Relaxed structures: R-3m B(01-12) on Pna21 BeSiN2(010)

1 cell of B(01-12) on 1 of BeSiN2(010), with [2-1-10] along [001]; the film is strained by −1.4% and −4.6% in the plane and +1.1% along its normal. The learned potential PET-MAD placed the film on the substrate, for up to three pairs of terminations. DFT then relaxed up to 6 Å on each side of the interface, with the rest of the substrate held and the rest of the film rigid, and the same atoms of each slab alone.

The interface (B60Be12N24Si12), relaxed in r2SCAN+rVV10:
108
Lattice="4.6722 0 0 0 4.9695 0 0 0 48" pbc="T T F"
N 0.585 2.895 7.013
N 2.971 4.52 7.079
Si 2.186 3.055 7.242
Be 4.576 4.339 7.235
Si 2.341 0.424 8.425
Be 0.004 2.042 8.353
N 2.92 2.042 8.402
N 0.595 0.374 8.453
N 0.569 2.905 9.905
Be 2.33 2.905 9.926
Si 0.003 4.543 9.895
N 2.925 4.585 9.87
N 0.564 0.425 11.298
Be 2.338 0.41 11.311
Si 0.003 2.063 11.312
N 2.926 2.091 11.329
N 0.59 2.878 12.73
Si 2.339 2.907 12.747
Be 0.002 4.559 12.748
N 2.9 4.547 12.765
N 0.59 0.394 14.198
Si 2.339 0.422 14.181
Be 0.002 2.075 14.18
N 2.9 2.062 14.163
N 0.564 2.907 15.634
Be 2.338 2.895 15.617
Si 0.003 4.548 15.616
N 2.926 4.576 15.599
N 0.564 0.422 17.033
Be 2.338 0.41 17.049
Si 0.003 2.063 17.05
N 2.926 2.091 17.068
N 0.589 2.877 18.467
Si 2.337 2.911 18.487
Be 0.004 4.554 18.478
N 2.905 4.551 18.496
N 0.596 0.378 19.916
Si 2.344 0.436 19.901
N 2.893 2.079 19.912
Be 4.669 2.066 19.924
Si 0.023 4.508 21.328
N 2.953 4.625 21.341
N 0.531 2.867 21.369
Be 2.303 2.92 21.409
Be 2.338 0.642 22.576
N 0.695 0.41 22.687
Si 4.594 2.062 22.856
N 2.846 2.176 22.881
B 1.204 4.556 23.954
B 2.27 2.964 24.144
B 0.552 3.005 24.356
B 2.848 4.54 24.87
B 4.569 4.51 25.076
B 1.386 0.471 25.419
B 1.445 2.098 25.496
B 2.843 3.05 25.882
B 0.025 3.019 26.034
B 2.287 4.582 26.606
B 0.598 4.566 26.691
B 1.469 3.063 26.989
B 3.806 2.07 27.468
B 2.941 0.554 27.814
B 4.641 0.554 27.86
B 0.524 2.1 28.515
B 2.377 2.11 28.471
B 3.778 3.06 28.94
B 3.776 4.696 29.09
B 0.511 0.654 29.529
B 2.37 0.655 29.531
B 2.926 2.236 30.19
B 4.627 2.232 30.191
B 3.776 0.74 30.562
B 1.439 4.674 31.02
B 0.591 3.177 31.388
B 2.292 3.181 31.389
B 0.033 4.756 32.05
B 2.848 4.758 32.047
B 1.442 0.713 32.49
B 1.44 2.349 32.64
B 0.034 3.277 33.081
B 2.847 3.277 33.079
B 0.59 4.858 33.739
B 2.291 4.854 33.74
B 1.44 3.362 34.112
B 3.775 2.327 34.57
B 2.927 0.83 34.937
B 4.628 0.834 34.938
B 0.512 2.411 35.597
B 2.369 2.409 35.599
B 3.778 3.335 36.039
B 3.776 0.002 36.189
B 0.511 0.929 36.628
B 2.37 0.93 36.63
B 2.925 2.521 37.282
B 4.628 2.52 37.281
B 3.776 1.024 37.658
B 1.438 0.002 38.106
B 0.593 3.482 38.473
B 2.283 3.481 38.476
B 0.013 0.068 39.103
B 2.864 0.066 39.105
B 1.44 1.017 39.592
B 1.436 2.619 39.71
B 2.926 3.514 40.164
B 4.617 3.515 40.162
B 0.631 0.028 40.698
B 2.241 0.027 40.7
B 1.436 3.642 41.077

The strained slab of R-3m B(01-12) alone (B60), relaxed in r2SCAN+rVV10:
60
Lattice="4.6722 0 0 0 4.9695 0 0 0 30.24" pbc="T T F"
B 1.448 4.426 6.594
B 0.653 3.091 6.94
B 2.243 3.091 6.939
B 2.934 4.568 7.519
B 4.635 4.568 7.519
B 1.448 0.5 7.954
B 1.449 2.1 8.062
B 0.027 3.045 8.55
B 2.87 3.045 8.55
B 0.61 4.593 9.202
B 2.287 4.592 9.202
B 1.448 3.086 9.56
B 3.785 2.085 10.023
B 2.935 0.572 10.392
B 4.635 0.572 10.392
B 0.521 2.126 11.049
B 2.378 2.127 11.049
B 3.786 3.079 11.493
B 3.784 4.715 11.643
B 0.519 0.674 12.082
B 2.378 0.674 12.084
B 2.935 2.255 12.743
B 4.635 2.251 12.744
B 3.785 0.759 13.115
B 1.448 4.693 13.573
B 0.6 3.196 13.941
B 2.3 3.2 13.942
B 0.042 4.776 14.603
B 2.856 4.777 14.6
B 1.45 0.732 15.043
B 1.448 2.368 15.193
B 0.042 3.296 15.634
B 2.855 3.296 15.632
B 0.599 4.877 16.293
B 2.299 4.873 16.294
B 1.448 3.381 16.665
B 3.784 2.346 17.123
B 2.936 0.849 17.49
B 4.637 0.853 17.491
B 0.52 2.43 18.15
B 2.378 2.428 18.153
B 3.786 3.354 18.593
B 3.784 0.021 18.742
B 0.519 0.949 19.182
B 2.378 0.949 19.184
B 2.933 2.54 19.835
B 4.636 2.539 19.834
B 3.785 1.043 20.211
B 1.446 0.021 20.659
B 0.602 3.501 21.027
B 2.292 3.5 21.029
B 0.021 0.087 21.656
B 2.873 0.085 21.658
B 1.449 1.036 22.145
B 1.444 2.638 22.263
B 2.935 3.533 22.717
B 4.626 3.534 22.715
B 0.64 0.048 23.251
B 2.249 0.046 23.253
B 1.445 3.661 23.63

The interface (B60Be12N24Si12), relaxed in r2SCAN+rVV10:
108
Lattice="4.6722 0 0 0 4.9695 0 0 0 48" pbc="T T F"
N 2.988 2.101 7.012
N 0.619 0.455 7.076
Be 4.55 1.942 7.22
Si 2.255 0.672 7.265
Be 2.351 2.931 8.366
Si 0.01 4.538 8.419
N 2.936 4.565 8.408
N 0.571 2.904 8.457
N 0.56 0.411 9.867
Be 2.334 0.413 9.925
Si 0.004 2.058 9.891
N 2.931 2.089 9.904
N 0.593 2.878 11.298
Si 2.339 2.907 11.312
N 2.9 4.547 11.33
Be 0.002 4.559 11.313
Si 2.339 0.422 12.746
Be 0.002 2.075 12.745
N 2.9 2.062 12.729
N 0.59 0.394 12.764
N 0.564 2.907 14.2
Be 2.338 2.895 14.183
Si 0.003 4.548 14.182
N 2.926 4.576 14.165
N 0.564 0.422 15.598
Be 2.338 0.41 15.615
Si 0.003 2.063 15.616
N 2.926 2.091 15.633
N 0.59 2.878 17.034
Si 2.339 2.907 17.051
N 2.9 4.547 17.069
Be 0.002 4.559 17.052
N 0.591 0.389 18.497
Si 2.341 0.425 18.481
N 2.9 2.066 18.467
Be 4.67 2.066 18.488
Be 2.336 2.9 19.934
Si 4.671 4.533 19.906
N 2.93 4.581 19.886
N 0.559 2.892 19.969
N 0.592 0.398 21.329
Be 2.365 0.445 21.361
Si 4.634 2.024 21.365
N 2.893 2.113 21.371
Be 4.66 4.403 22.582
N 3.036 4.573 22.684
Si 2.319 2.965 22.842
N 0.525 2.804 22.853
B 3.504 0.404 23.931
B 4.591 1.996 24.16
B 2.875 1.977 24.35
B 0.502 0.432 24.864
B 2.223 0.469 25.073
B 3.717 4.509 25.417
B 3.777 2.881 25.491
B 0.505 1.926 25.876
B 2.357 1.96 26.029
B 4.617 0.394 26.604
B 2.929 0.414 26.687
B 3.803 1.915 26.985
B 1.469 2.91 27.465
B 0.602 4.424 27.811
B 2.302 4.426 27.857
B 0.039 2.869 28.467
B 2.858 2.879 28.512
B 1.44 1.919 28.937
B 1.438 0.283 29.087
B 0.032 4.324 29.528
B 2.845 4.325 29.526
B 0.589 2.744 30.186
B 2.289 2.748 30.187
B 1.438 4.239 30.559
B 3.773 0.305 31.017
B 2.925 1.802 31.384
B 4.626 1.798 31.385
B 0.51 0.221 32.044
B 2.368 0.223 32.046
B 3.776 4.266 32.486
B 3.774 2.63 32.636
B 0.509 1.703 33.075
B 2.368 1.702 33.077
B 2.925 0.121 33.736
B 4.625 0.125 33.737
B 3.774 1.617 34.108
B 1.437 2.653 34.566
B 0.589 4.149 34.934
B 2.29 4.145 34.935
B 0.032 2.57 35.596
B 2.846 2.568 35.593
B 1.44 1.644 36.036
B 1.438 0.008 36.186
B 0.032 4.049 36.627
B 2.845 4.05 36.625
B 0.587 2.458 37.278
B 2.29 2.459 37.277
B 1.438 3.955 37.654
B 3.772 0.007 38.103
B 2.928 1.498 38.47
B 4.617 1.498 38.472
B 0.526 4.913 39.102
B 2.347 4.911 39.099
B 3.774 3.962 39.588
B 3.77 2.36 39.706
B 0.589 1.466 40.16
B 2.28 1.465 40.159
B 2.966 4.951 40.694
B 4.575 4.952 40.697
B 3.771 1.337 41.074
